Relaxed structures from a DFT study of gaseous YH2(NH2); name: amidodihydridoyttrium

They can include metastable forms and fragments. An ion may have rearranged or come apart. Learned potentials proposed many of the starting structures.

The neutral form of YH2(NH2) (4 H, 1 N and 1 Y atoms, singlet), relaxed in ωB97X-D3(BJ):
6
pbc="F F F"
Y 0.791 -0.182 -0.471
H 1.089 -2.042 -1.183
H 2.128 1.302 -0.728
N -0.996 0.229 0.591
H -1.268 1.117 0.999
H -1.745 -0.424 0.792

The cation of YH2(NH2) (4 H, 1 N and 1 Y atoms, charge +1, doublet), relaxed in ωB97X-D3(BJ):
6
pbc="F F F"
Y 0.703 -0.248 -1.653
H 0.597 -2.082 -1.137
H 0.388 1.131 0.994
N -0.21 0.526 0.431
H -1.117 0.99 0.375
H -0.361 -0.317 0.99

The anion of YH2(NH2) (4 H, 1 N and 1 Y atoms, charge -1, doublet), relaxed in ωB97X-D3(BJ):
6
pbc="F F F"
Y 1.091 -0.256 0
H 1.037 -1.914 -1.222
H 1.803 1.397 -1.007
N -0.938 0.178 0.618
H -1.313 1.092 0.845
H -1.681 -0.495 0.766

The neutral form of YH(NH2) (3 H, 1 N and 1 Y atoms, doublet), relaxed in ωB97X-D3(BJ):
5
pbc="F F F"
Y -0.3 1.254 -0.476
H -2.288 1.23 -0.412
N 0.678 -0.492 0.171
H 0.231 -1.337 0.512
H 1.679 -0.655 0.205

The cation of YH(NH2) (3 H, 1 N and 1 Y atoms, charge +1, singlet), relaxed in ωB97X-D3(BJ):
5
pbc="F F F"
Y -0.315 1.273 -0.496
H -2.183 0.944 -0.273
N 0.673 -0.392 0.123
H 0.164 -1.212 0.452
H 1.662 -0.613 0.195

The anion of YH(NH2) (3 H, 1 N and 1 Y atoms, charge -1, singlet), relaxed in ωB97X-D3(BJ):
5
pbc="F F F"
Y -0.268 1.28 -0.487
H -2.325 1.277 -0.435
N 0.654 -0.533 0.19
H 0.272 -1.404 0.537
H 1.667 -0.621 0.195
